Relaxed point defects in BaPb2Ti2O7 (Imm2)

Each is one defect in a periodic cell, named by the atoms that it adds and removes. Nearby atoms may have rearranged, and its site needn't be the most stable one. Unless it was free, the lattice is the bulk crystal's, which may come from another functional.

O in place of one Ti atom (Ba9O64Pb18Ti17, charge -5, atomic moments summing to 0.9 μB), loosely relaxed in r2SCAN:
108
Lattice="-11.7122 0 0 0 0 -12.4728 -5.8561 -10.4838 -6.2364" pbc="T T T"
O -9.834 -8.505 -16.853
Ba -15.686 -10.373 -16.782
Ba -7.732 -10.364 -16.787
O -13.59 -8.494 -16.823
O -5.88 -8.178 -16.393
Pb -11.712 -6.635 -16.344
O -11.704 -8.605 -14.755
O -9.865 -6.576 -14.801
O -7.824 -8.415 -14.662
O -13.465 -6.574 -14.66
O -15.614 -8.467 -14.601
Ti -9.782 -8.479 -14.502
Ti -13.671 -8.425 -14.514
Ti -5.829 -8.346 -14.478
Pb -13.663 -3.999 -14.379
Pb -9.751 -3.977 -14.381
Pb -5.828 -4.139 -14.336
O -5.874 -6.507 -13.983
O -7.694 -4.111 -12.985
O -11.731 -4.158 -12.903
O -3.983 -4.117 -12.948
O -5.849 -2.096 -12.755
O -13.607 -8.561 -12.683
O -9.803 -8.534 -12.679
O -9.739 -2.25 -12.677
O -1.973 -2.248 -12.681
O -5.889 -8.691 -12.56
O -11.715 -0.356 -12.613
Ti -7.797 -2.04 -12.511
Ti -3.906 -2.037 -12.499
Ti -11.715 -2.162 -12.435
Pb -11.731 -6.603 -12.27
Pb -7.708 -6.569 -12.343
Pb -3.95 -6.571 -12.318
O -5.853 -6.543 -10.867
O -7.776 -2.117 -10.69
O -3.924 -2.104 -10.673
O -11.703 -8.636 -10.565
O -15.599 -8.499 -10.595
O -7.838 -8.488 -10.561
O -13.521 -6.6 -10.645
O -9.934 -6.581 -10.565
O -11.722 -2.146 -10.592
Ti -5.854 -8.5 -10.524
Ba -5.851 -0.024 -10.49
Ti -13.63 -8.488 -10.367
Ti -9.759 -8.419 -10.314
Pb -13.676 -3.92 -10.121
Pb -9.737 -3.945 -10.098
Pb -5.878 -3.901 -10.095
O -5.837 -8.335 -8.653
O -7.805 -3.912 -8.654
O -11.713 -4.026 -8.639
O -3.905 -3.933 -8.635
O -9.778 -2.032 -8.62
O -5.854 -1.987 -8.572
O -1.946 -2.039 -8.618
O -13.637 -8.53 -8.537
O -9.778 -8.512 -8.484
O -11.72 -0.049 -8.505
O -7.857 -0.043 -8.539
O -3.841 -0.02 -8.522
Ti -11.719 -1.977 -8.359
Ba -15.686 -10.454 -8.299
Ba -7.746 -10.454 -8.301
Ti -7.826 -1.995 -8.314
Ti -3.903 -2.021 -8.325
Pb -11.704 -6.555 -8.174
Pb -3.956 -6.788 -8.045
Pb -7.355 -6.812 -7.816
O -11.709 -8.675 -6.493
O -15.43 -8.48 -6.45
O -13.49 -6.535 -6.507
O -11.721 -2.002 -6.53
O -7.858 -1.961 -6.507
O -3.874 -1.965 -6.522
O -7.948 -8.422 -6.39
O -10.006 -6.507 -6.413
O -5.551 -6.266 -6.446
Ba -9.758 0 -6.319
Ba -5.857 -0.04 -6.286
Ba -1.972 -0.002 -6.308
Ti -13.598 -8.388 -6.193
Ti -9.82 -8.341 -6.229
Pb -9.838 -3.904 -6.066
Pb -13.637 -3.884 -6.049
Pb -5.88 -3.948 -5.868
O -3.742 -3.873 -4.624
Pb -4.243 -6.646 -4.491
O -11.698 -3.952 -4.525
O -8.113 -3.865 -4.543
O -1.914 -1.985 -4.424
O -9.832 -1.916 -4.405
O -5.878 -2.053 -4.293
O -3.882 -0.069 -4.289
O -7.836 -0.044 -4.309
O -0.028 -0.001 -4.218
Pb -7.771 -6.674 -4.074
Ti -11.713 -2.031 -4.128
Ti -7.869 -2.025 -4.131
Ti -3.871 -2.015 -4.133
O -5.951 -5.204 -3.865
O -11.723 -2.109 -2.316
O -3.823 -2.058 -2.314
O -7.908 -2.028 -2.311
Ba -5.853 -0.061 -2.175
O -3.852 -0.165 -0.153
O -7.834 -0.157 -0.14

O in place of one Ti atom (Ba9O64Pb18Ti17, charge +3, atomic moments summing to 0.9 μB), loosely relaxed in r2SCAN:
108
Lattice="-11.7122 0 0 0 0 -12.4728 -5.8561 -10.4838 -6.2364" pbc="T T T"
O -5.778 -8.19 -16.954
O -13.309 -8.129 -16.897
O -9.723 -8.699 -16.689
Pb -11.722 -6.537 -16.311
Pb -3.774 -6.487 -16.212
O -9.982 -6.575 -14.988
O -15.503 -8.442 -14.831
O -7.715 -8.347 -14.756
O -13.352 -6.501 -14.837
O -13.652 -10.47 -14.681
O -5.81 -10.377 -14.685
O -11.674 -8.608 -14.695
Ti -9.783 -8.613 -14.58
Ti -13.607 -8.58 -14.459
O -5.494 -6.488 -14.483
Ti -5.83 -8.482 -14.399
Pb -13.509 -3.854 -14.366
Pb -5.888 -4.028 -14.34
Pb -9.878 -3.874 -14.35
O -11.708 -4.103 -12.866
O -9.71 -8.485 -12.743
O -7.68 -3.97 -12.668
O -4.148 -3.961 -12.673
O -9.76 -2.141 -12.686
O -5.787 -8.576 -12.613
O -13.645 -8.493 -12.646
O -1.976 -2.17 -12.638
O -5.897 -1.862 -12.637
O -11.728 -0.306 -12.572
Ti -7.81 -2.141 -12.47
Ti -3.92 -2.083 -12.466
Pb -4.026 -6.502 -12.429
Ti -11.698 -2.089 -12.364
Pb -7.962 -6.688 -12.341
Pb -11.725 -6.624 -12.319
O -5.828 -6.488 -10.869
O -9.798 -6.554 -10.757
O -7.789 -8.474 -10.697
O -11.695 -8.59 -10.554
O -15.609 -8.501 -10.605
O -7.878 -1.99 -10.636
O -3.848 -1.995 -10.633
Ti -5.845 -8.32 -10.468
O -13.469 -6.551 -10.463
O -11.677 -2.132 -10.512
Ba -5.884 -0.059 -10.47
Ti -13.705 -8.409 -10.364
Pb -5.866 -3.92 -10.354
Ba -9.77 -0.026 -10.428
Ba -1.853 -0.015 -10.446
Ti -9.763 -8.421 -10.336
Pb -13.681 -3.867 -10.275
Pb -9.745 -3.976 -10.223
O -7.843 -3.98 -8.795
O -3.817 -3.999 -8.79
O -5.925 -8.261 -8.653
O -5.838 -2.068 -8.695
O -13.699 -8.526 -8.528
O -9.707 -8.391 -8.543
O -11.677 -4.035 -8.537
O -1.921 -2.049 -8.489
Ba -11.714 -10.473 -8.377
Pb -11.911 -6.573 -8.36
Ti -7.786 -2.186 -8.381
Ti -3.94 -2.122 -8.379
O -9.745 -2.027 -8.443
O -3.839 -0.072 -8.393
Ba -15.726 -10.362 -8.258
Ti -11.704 -2.205 -8.273
Ba -7.731 -10.344 -8.225
Pb -3.982 -6.304 -8.135
Pb -7.527 -6.595 -8.041
O -13.749 -6.5 -6.763
O -5.773 -5.471 -6.796
O -11.693 -8.47 -6.592
O -7.535 -2.233 -6.536
O -4.141 -2.239 -6.536
O -11.72 -2.156 -6.391
O -9.69 -10.396 -6.348
O -13.852 -10.213 -6.293
Ti -13.468 -8.378 -6.285
O -8.085 -7.975 -6.303
Ba -9.718 -0.103 -6.307
Ba -1.975 -0.073 -6.305
Ba -5.842 -0.042 -6.264
Ti -9.802 -8.513 -6.058
O -15.825 -8.001 -5.996
Pb -13.738 -3.985 -5.974
Pb -9.915 -4.068 -5.937
O -5.44 -8.284 -5.795
Pb -5.883 -3.691 -5.747
O -10.3 -6.488 -5.475
O -7.651 -3.979 -4.473
O -4.086 -3.935 -4.452
O -11.86 -4.362 -4.403
O -9.791 -2.232 -4.377
O -1.971 -2.139 -4.375
O -5.868 -1.984 -4.261
O -7.891 -0.137 -4.294
O -3.844 -0.08 -4.263
Ti -11.739 -1.955 -4.17
O -11.704 -0.133 -4.245
Pb -8.095 -6.615 -4.099
Ti -7.875 -1.99 -4.013
Ti -3.869 -1.964 -3.989
O -11.727 -2.174 -2.346
O -7.894 -1.972 -2.204
O -3.858 -1.978 -2.194

O in place of one Pb atom (Ba9O64Pb17Ti18, charge +2), loosely relaxed in r2SCAN:
108
Lattice="-11.7122 0 0 0 0 -12.4728 -5.8561 -10.4838 -6.2364" pbc="T T T"
O -13.626 -8.48 -16.855
O -9.775 -8.464 -16.869
O -5.905 -8.39 -16.771
Ba -15.59 -10.483 -16.706
Pb -11.72 -6.591 -16.372
Pb -7.832 -6.605 -16.388
O -13.677 -6.513 -14.911
O -5.876 -6.023 -14.856
O -11.718 -8.474 -14.755
O -15.664 -8.374 -14.78
O -7.792 -8.37 -14.787
O -9.805 -6.542 -14.845
O -13.689 -10.454 -14.691
O -5.872 -10.421 -14.703
Ti -5.859 -8.602 -14.595
Ti -9.778 -8.451 -14.523
Ti -13.684 -8.439 -14.548
Pb -13.771 -4.003 -14.49
Pb -9.783 -3.908 -14.335
Pb -5.912 -3.99 -14.068
O -4.006 -4.062 -13.008
O -7.749 -4.031 -12.908
O -5.866 -8.406 -12.761
O -5.852 -2.092 -12.817
O -9.746 -8.475 -12.702
O -13.693 -8.426 -12.72
O -11.569 -3.966 -12.728
O -1.948 -2.107 -12.668
O -9.725 -2.034 -12.707
Ba -15.637 -10.453 -12.569
Ba -11.711 -10.479 -12.58
Ti -3.872 -1.965 -12.544
Ti -7.829 -1.937 -12.497
Ti -11.72 -2.12 -12.435
Pb -3.972 -6.68 -12.275
Pb -7.799 -6.677 -12.232
Pb -11.687 -6.556 -12.236
O -9.778 -6.575 -10.684
O -5.877 -6.579 -10.679
O -13.64 -6.509 -10.676
O -7.767 -2.068 -10.689
O -3.915 -2.139 -10.722
O -7.819 -8.559 -10.603
O -15.601 -8.487 -10.616
O -11.725 -8.487 -10.62
O -11.694 -2.064 -10.588
Ba -1.991 -0.026 -10.469
Ti -9.772 -8.447 -10.356
Ti -13.666 -8.341 -10.364
Ba -5.847 -0.013 -10.438
Ti -5.859 -8.456 -10.333
Pb -9.691 -3.881 -10.164
Pb -13.823 -3.844 -10.196
Pb -5.884 -3.848 -10.086
O -7.836 -3.918 -8.603
O -3.895 -3.941 -8.624
O -1.929 -2.056 -8.561
O -9.748 -1.98 -8.559
O -9.778 -8.484 -8.536
O -5.851 -8.476 -8.524
O -13.663 -8.44 -8.543
O -11.551 -3.997 -8.485
O -5.85 -1.983 -8.499
Ba -11.709 -10.479 -8.404
Ba -7.785 -10.467 -8.359
Ti -11.712 -2.147 -8.35
O -3.869 -0.016 -8.438
Ba -15.633 -10.443 -8.337
Ti -3.926 -2.071 -8.178
Ti -7.807 -2.04 -8.196
Pb -11.725 -6.639 -8.129
Pb -7.737 -6.496 -7.963
Pb -3.988 -6.536 -7.986
O -11.714 -8.484 -6.471
O -5.856 -6.612 -6.535
O -13.676 -6.522 -6.495
O -9.778 -6.528 -6.532
O -11.647 -2.021 -6.513
O -15.612 -8.501 -6.402
O -7.828 -8.491 -6.422
O -7.895 -1.967 -6.402
O -3.81 -2.046 -6.39
Ba -1.932 -0.011 -6.31
Ti -5.867 -8.479 -6.157
Ti -13.666 -8.393 -6.187
Ti -9.771 -8.384 -6.22
Pb -10.007 -3.845 -6.18
Pb -13.694 -3.985 -5.99
O -11.768 -3.906 -4.527
O -5.84 -2.301 -4.363
O -9.749 -2.102 -4.37
O -7.491 -3.912 -4.329
O -1.891 -1.86 -4.341
O -4.009 -0.095 -4.317
O -11.63 -0.014 -4.299
O -7.759 -0.048 -4.312
O -3.442 -3.974 -4.158
Ti -7.934 -1.875 -4.195
O -6.107 -3.726 -4.06
Ti -11.725 -1.99 -4.095
Ti -3.758 -2.044 -4.138
Pb -3.991 -6.425 -3.952
O -7.774 -2.037 -2.364
O -11.676 -2.029 -2.286
O -3.878 -2.017 -2.309
O -7.776 -0.05 -0.152
O -3.914 -0.083 -0.147
O -0.008 -0.005 -0.089

O in place of one Pb atom (Ba9O64Pb17Ti18, charge -2), loosely relaxed in r2SCAN:
108
Lattice="-11.7122 0 0 0 0 -12.4728 -5.8561 -10.4838 -6.2364" pbc="T T T"
O -13.635 -8.48 -16.869
O -9.79 -8.486 -16.856
O -5.829 -8.502 -16.839
Pb -11.746 -6.651 -16.366
O -13.687 -6.539 -14.895
O -9.719 -6.536 -14.909
O -5.861 -6.517 -14.912
O -15.615 -8.467 -14.788
O -7.803 -8.483 -14.778
O -11.712 -8.449 -14.784
O -17.562 -10.48 -14.695
O -9.769 -10.482 -14.655
Ti -5.865 -8.429 -14.553
Ti -13.684 -8.469 -14.521
Ti -9.741 -8.466 -14.534
Pb -9.686 -4.022 -14.42
Pb -5.844 -3.961 -14.272
Pb -13.676 -3.931 -14.287
O -7.809 -3.958 -12.854
O -3.839 -3.946 -12.76
O -13.672 -8.456 -12.707
O -9.756 -8.443 -12.717
O -5.854 -8.428 -12.729
O -9.76 -1.996 -12.659
O -5.845 -2.027 -12.721
O -1.959 -1.939 -12.67
O -11.832 -3.934 -12.603
Ba -15.627 -10.465 -12.527
Ba -7.793 -10.449 -12.539
Ti -7.814 -2.055 -12.471
Ti -11.701 -2.076 -12.433
Ti -3.887 -2.045 -12.449
Pb -11.711 -6.562 -12.182
Pb -7.826 -6.583 -12.174
Pb -3.881 -6.585 -12.172
O -13.651 -6.511 -10.726
O -9.777 -6.504 -10.725
O -5.855 -6.508 -10.7
O -7.774 -2.062 -10.657
O -15.61 -8.428 -10.609
O -11.713 -8.429 -10.616
O -7.807 -8.431 -10.61
O -11.707 -1.975 -10.601
O -3.936 -2.026 -10.632
O -13.656 -10.435 -10.529
O -9.784 -10.407 -10.53
O -5.844 -10.42 -10.526
Ti -9.761 -8.486 -10.35
Ba -9.736 -0.024 -10.447
Ba -5.861 -0.037 -10.43
Ba -1.962 -0.015 -10.447
Ti -13.653 -8.495 -10.35
Ti -5.849 -8.438 -10.344
Pb -13.635 -3.892 -10.157
Pb -9.767 -3.889 -10.123
Pb -5.848 -3.861 -10.081
O -11.714 -3.929 -8.656
O -7.827 -3.939 -8.615
O -3.887 -3.936 -8.612
O -13.639 -8.454 -8.526
O -5.85 -8.451 -8.537
O -9.777 -8.44 -8.526
O -9.746 -2.004 -8.52
O -5.86 -2.007 -8.477
O -1.961 -1.999 -8.528
Ba -7.807 -10.473 -8.368
O -7.802 -0.004 -8.416
Ti -11.714 -1.997 -8.29
Ti -7.803 -2.087 -8.167
Ti -3.904 -2.077 -8.186
Pb -11.693 -6.634 -8.071
Pb -7.751 -6.527 -7.961
Pb -3.963 -6.528 -7.974
O -11.711 -8.453 -6.472
O -5.848 -6.588 -6.545
O -13.662 -6.521 -6.518
O -9.753 -6.526 -6.512
O -11.726 -1.996 -6.473
O -9.781 -10.458 -6.383
O -5.849 -10.453 -6.39
O -15.593 -8.475 -6.448
O -7.814 -8.469 -6.432
O -7.878 -2.051 -6.36
O -3.813 -2.041 -6.381
Ba -5.851 -0.015 -6.299
Ti -13.661 -8.475 -6.22
Ti -9.759 -8.483 -6.203
Ti -5.846 -8.501 -6.184
Pb -13.612 -3.971 -6.024
Pb -9.865 -3.979 -5.949
O -11.775 -3.897 -4.474
O -6.286 -3.276 -4.371
O -9.803 -1.911 -4.371
O -5.775 -1.893 -4.351
O -1.912 -1.841 -4.354
O -3.473 -3.991 -4.26
Ti -7.866 -2.191 -4.164
Ti -3.746 -2.175 -4.157
O -8.543 -4.131 -4.075
Ti -11.697 -1.991 -4.111
Pb -7.826 -6.508 -3.983
Pb -3.928 -6.548 -3.944
O -11.717 -2.021 -2.288
O -7.812 -2.033 -2.344
O -3.857 -2.042 -2.322
Ba -5.847 -0.038 -2.154
Ba -9.743 -0.011 -2.141
O -7.789 -0.002 -0.151

O in place of one Pb atom (Ba9O64Pb17Ti18, charge -4), relaxed in r2SCAN:
108
Lattice="-11.7122 0 0 0 0 -12.4728 -5.8561 -10.4838 -6.2364" pbc="T T T"
O -13.642 -8.536 -16.886
O -5.802 -8.542 -16.858
O -9.817 -8.511 -16.843
Ba -7.813 -10.462 -16.673
Pb -11.699 -6.631 -16.369
O -13.687 -6.553 -14.924
O -5.777 -6.607 -14.857
O -9.779 -6.53 -14.86
O -15.583 -8.526 -14.772
O -11.72 -8.461 -14.79
O -7.799 -8.518 -14.714
Ti -13.669 -8.461 -14.507
Ti -5.846 -8.485 -14.514
Ti -9.716 -8.389 -14.543
Pb -9.694 -3.874 -14.503
Pb -13.643 -3.838 -14.279
Pb -5.791 -4.181 -14.089
O -7.867 -3.959 -12.826
O -5.818 -8.488 -12.692
O -13.662 -8.373 -12.699
O -9.788 -8.402 -12.71
O -9.747 -1.967 -12.737
O -5.839 -2.037 -12.705
O -1.932 -1.85 -12.66
O -11.815 -3.887 -12.628
O -3.637 -3.897 -12.556
Ba -7.834 -10.429 -12.519
Ti -7.797 -2.057 -12.471
Ti -11.687 -2.015 -12.449
Ti -3.881 -2.004 -12.435
Pb -3.876 -6.558 -12.208
Pb -11.684 -6.497 -12.237
Pb -7.849 -6.535 -12.207
O -9.732 -6.373 -10.774
O -13.697 -6.346 -10.788
O -5.874 -6.448 -10.734
O -7.8 -2.03 -10.676
O -15.627 -8.327 -10.595
O -7.813 -8.341 -10.611
O -11.704 -8.239 -10.587
O -11.652 -1.913 -10.618
O -3.935 -1.929 -10.62
O -5.891 -10.37 -10.514
O -9.777 -10.263 -10.516
O -13.64 -10.166 -10.549
Ti -9.767 -8.41 -10.353
Ti -5.857 -8.399 -10.366
Ba -9.704 -0.027 -10.419
Ba -5.875 -0.031 -10.406
Ti -13.653 -8.368 -10.343
Pb -13.708 -3.903 -10.255
Pb -9.765 -3.871 -10.144
Pb -5.839 -3.875 -10.089
O -11.694 -3.887 -8.694
O -3.888 -3.915 -8.697
O -7.809 -3.953 -8.642
O -9.785 -8.361 -8.524
O -5.854 -8.406 -8.548
O -13.645 -8.346 -8.498
O -5.873 -2.026 -8.478
O -1.958 -1.96 -8.535
O -11.685 0 -8.471
Ba -7.834 -10.456 -8.409
O -9.713 -1.995 -8.428
O -3.934 -0.024 -8.411
Ti -11.75 -1.997 -8.309
O -7.773 -0.051 -8.315
Ti -3.911 -2.016 -8.22
Ti -7.792 -2.128 -8.086
Pb -11.689 -6.628 -8.045
Pb -7.773 -6.542 -7.96
Pb -3.959 -6.534 -7.947
O -15.596 -8.483 -6.484
O -11.718 -8.451 -6.487
O -5.885 -6.582 -6.499
O -13.688 -6.528 -6.454
O -9.753 -6.539 -6.495
O -11.806 -1.972 -6.481
O -17.531 -10.441 -6.44
O -9.8 -10.443 -6.415
O -7.817 -8.493 -6.437
O -3.834 -2.044 -6.413
O -7.782 -2.252 -6.261
Ti -13.654 -8.47 -6.236
Ti -9.758 -8.476 -6.186
Ti -5.83 -8.523 -6.197
Ba -9.726 -0.02 -6.221
Ba -5.853 -0.006 -6.229
Pb -13.68 -3.899 -6.017
Pb -10.043 -3.907 -6.041
O -11.892 -3.912 -4.469
O -9.948 -1.948 -4.404
O -5.736 -1.866 -4.363
O -2.006 -1.837 -4.388
O -8.76 -4.277 -4.303
O -3.531 -4.031 -4.269
Ti -7.399 -2.831 -4.215
Pb -7.584 -6.32 -4.104
Ti -3.882 -2.243 -4.146
Ti -11.748 -1.991 -4.134
Pb -3.897 -6.54 -3.941
O -6.362 -4.3 -3.834
O -7.792 -2.24 -2.506
O -3.861 -2.078 -2.286
O -11.774 -2.007 -2.281
Ba -9.695 -0.051 -2.252
Ba -5.875 -0.098 -2.234
O -7.782 -0.031 -0.233

O in place of one Pb atom (Ba9O64Pb17Ti18, charge +1, atomic moments summing to 0.9 μB), loosely relaxed in r2SCAN:
108
Lattice="-11.7122 0 0 0 0 -12.4728 -5.8561 -10.4838 -6.2364" pbc="T T T"
O -13.64 -8.468 -16.854
O -9.759 -8.449 -16.866
O -5.911 -8.465 -16.836
Ba -15.61 -10.476 -16.683
Pb -7.805 -6.708 -16.385
Pb -11.734 -6.596 -16.361
O -13.692 -6.52 -14.898
O -5.868 -6.523 -14.879
O -15.633 -8.47 -14.764
O -11.712 -8.466 -14.766
O -7.821 -8.465 -14.797
O -9.785 -6.55 -14.817
O -13.649 -10.445 -14.677
Ti -13.68 -8.455 -14.524
Ti -9.772 -8.426 -14.509
Ti -5.849 -8.415 -14.548
Pb -13.747 -3.966 -14.346
Pb -9.744 -3.887 -14.261
Pb -5.878 -3.912 -14.181
O -11.591 -3.957 -12.763
O -3.89 -3.972 -12.79
O -7.804 -3.938 -12.758
O -9.762 -8.469 -12.692
O -13.668 -8.423 -12.7
O -5.878 -8.425 -12.725
O -1.927 -2.052 -12.666
O -9.73 -1.994 -12.708
O -5.849 -2.025 -12.684
Ba -11.698 -10.466 -12.581
Ba -15.654 -10.411 -12.591
Ba -7.799 -10.455 -12.549
Ti -3.896 -2.008 -12.465
Ti -11.71 -2.076 -12.42
Ti -7.81 -2.007 -12.395
Pb -11.676 -6.571 -12.222
Pb -7.815 -6.597 -12.156
Pb -3.967 -6.597 -12.21
O -9.781 -6.574 -10.677
O -5.873 -6.561 -10.673
O -13.667 -6.498 -10.679
O -15.606 -8.472 -10.614
O -11.734 -8.465 -10.612
O -7.826 -8.534 -10.59
O -11.679 -2.075 -10.582
O -3.872 -2.078 -10.641
O -7.794 -2.013 -10.595
O -17.503 -10.468 -10.531
Ti -13.675 -8.337 -10.362
Ba -5.841 -0.011 -10.434
Ba -1.967 -0.03 -10.45
Ti -9.781 -8.476 -10.345
Ti -5.862 -8.483 -10.334
Pb -13.816 -3.827 -10.177
Pb -9.778 -3.891 -10.086
Pb -5.887 -3.87 -10.057
O -3.904 -3.951 -8.641
O -7.845 -3.916 -8.568
O -13.667 -8.452 -8.546
O -9.79 -8.496 -8.532
O -5.851 -8.482 -8.522
O -1.925 -2.087 -8.529
O -5.851 -1.999 -8.493
O -9.729 -1.948 -8.514
O -0.021 -0.01 -8.464
O -11.462 -3.969 -8.369
O -3.886 -0.054 -8.423
Ba -15.623 -10.468 -8.332
Ti -11.72 -1.98 -8.297
Ti -7.808 -2.033 -8.206
Ti -3.93 -2.046 -8.184
Pb -11.746 -6.627 -8.105
Pb -7.749 -6.508 -7.97
Pb -3.985 -6.529 -7.984
O -9.793 -6.521 -6.558
O -11.718 -8.477 -6.459
O -5.866 -6.591 -6.541
O -13.684 -6.53 -6.506
O -11.67 -1.968 -6.463
O -15.622 -8.487 -6.415
O -7.828 -8.471 -6.443
O -3.812 -2.042 -6.388
O -7.866 -1.929 -6.391
Pb -10.058 -3.914 -6.299
Ti -13.671 -8.452 -6.193
Ti -5.864 -8.485 -6.193
Ti -9.772 -8.425 -6.225
Pb -13.714 -4.01 -6.04
O -7.445 -3.912 -4.678
O -6.119 -3.751 -4.729
O -11.786 -3.909 -4.57
O -5.849 -2.382 -4.515
O -9.761 -2.056 -4.375
Ti -7.968 -1.832 -4.264
O -1.895 -1.839 -4.331
O -4.03 -0.081 -4.309
O -7.758 -0.024 -4.318
O -3.477 -3.973 -4.243
Ti -3.724 -2.084 -4.154
Ti -11.721 -2.025 -4.13
Pb -3.93 -6.497 -3.95
O -7.73 -2.092 -2.465
O -11.679 -2.052 -2.319
O -3.911 -2.034 -2.324
Ba -5.858 -0.01 -2.122
Ba -1.945 -0.008 -2.114
O -11.715 -0.022 -0.119
O -7.796 -0.014 -0.144
O -3.899 -0.03 -0.132

O in place of one Pb atom (Ba9O64Pb17Ti18, charge -1, atomic moments summing to 0.9 μB), loosely relaxed in r2SCAN:
108
Lattice="-11.7122 0 0 0 0 -12.4728 -5.8561 -10.4838 -6.2364" pbc="T T T"
O -13.637 -8.484 -16.866
O -9.784 -8.479 -16.851
O -5.841 -8.493 -16.837
Pb -11.74 -6.64 -16.366
O -13.685 -6.542 -14.896
O -9.728 -6.503 -14.899
O -5.843 -6.502 -14.906
O -15.615 -8.47 -14.783
O -7.804 -8.453 -14.787
O -11.708 -8.446 -14.78
O -9.763 -10.468 -14.655
O -5.855 -10.479 -14.695
Ti -5.857 -8.426 -14.552
Ti -13.682 -8.462 -14.52
Ti -9.748 -8.478 -14.531
Pb -9.701 -4.048 -14.368
Pb -13.674 -3.931 -14.314
Pb -5.827 -3.979 -14.238
O -7.835 -3.966 -12.958
O -3.872 -3.96 -12.801
O -13.668 -8.45 -12.705
O -9.755 -8.437 -12.717
O -5.856 -8.425 -12.731
O -11.74 -3.939 -12.716
O -9.756 -1.993 -12.67
O -5.852 -2.044 -12.727
O -1.956 -1.99 -12.683
Ba -15.621 -10.456 -12.53
Ba -7.791 -10.449 -12.54
Ti -7.819 -1.992 -12.494
Ti -3.89 -2.026 -12.452
Ti -11.69 -2.05 -12.45
Pb -11.711 -6.577 -12.178
Pb -7.833 -6.598 -12.168
Pb -3.876 -6.584 -12.166
O -13.651 -6.517 -10.705
O -9.779 -6.511 -10.715
O -5.853 -6.513 -10.687
O -7.776 -2.072 -10.684
O -15.611 -8.437 -10.6
O -11.715 -8.432 -10.608
O -7.808 -8.438 -10.611
O -11.703 -2.004 -10.619
O -3.933 -2.039 -10.64
O -13.65 -10.445 -10.53
O -9.793 -10.408 -10.538
O -5.849 -10.422 -10.529
Ba -9.739 -0.018 -10.439
Ba -5.863 -0.031 -10.426
Ba -1.955 -0.015 -10.448
Ti -13.656 -8.49 -10.343
Ti -9.761 -8.491 -10.346
Ti -5.853 -8.434 -10.34
Pb -13.638 -3.889 -10.138
Pb -9.763 -3.88 -10.123
Pb -5.858 -3.854 -10.088
O -11.718 -3.93 -8.645
O -7.824 -3.935 -8.621
O -3.871 -3.939 -8.619
O -13.639 -8.456 -8.519
O -5.862 -8.451 -8.531
O -9.776 -8.444 -8.519
O -9.746 -2.007 -8.518
O -5.852 -2.01 -8.48
O -1.96 -1.999 -8.531
Ba -15.616 -10.469 -8.378
Ba -7.814 -10.478 -8.372
O -7.799 -0.012 -8.41
Ti -11.708 -1.995 -8.285
Ti -7.799 -2.086 -8.154
Ti -3.903 -2.085 -8.183
Pb -11.683 -6.647 -8.09
Pb -7.755 -6.529 -7.971
Pb -3.968 -6.535 -7.985
O -11.71 -8.469 -6.468
O -5.852 -6.594 -6.544
O -13.663 -6.524 -6.507
O -9.756 -6.534 -6.507
O -11.715 -1.995 -6.471
O -5.856 -10.474 -6.388
O -15.597 -8.483 -6.442
O -7.819 -8.481 -6.429
O -3.817 -2.035 -6.379
O -7.869 -2.074 -6.349
Ba -5.856 -0.015 -6.296
Ti -13.661 -8.451 -6.214
Ti -9.76 -8.467 -6.201
Ti -5.854 -8.489 -6.182
Pb -13.59 -3.989 -6.044
Pb -9.87 -3.961 -5.945
O -11.762 -3.892 -4.486
O -9.798 -1.887 -4.38
O -5.799 -1.939 -4.37
O -1.911 -1.842 -4.352
O -3.459 -4 -4.291
O -6.289 -3.292 -4.226
Ti -3.736 -2.186 -4.186
Ti -7.895 -2.135 -4.125
Ti -11.696 -1.975 -4.118
Pb -3.921 -6.54 -3.95
O -8.578 -4.1 -4
Pb -7.828 -6.525 -3.948
O -3.884 -2.055 -2.35
O -11.702 -2.016 -2.301
O -7.83 -1.96 -2.33
Ba -5.835 -0.032 -2.158
O -7.789 -0.017 -0.145
O -3.919 -0.006 -0.142
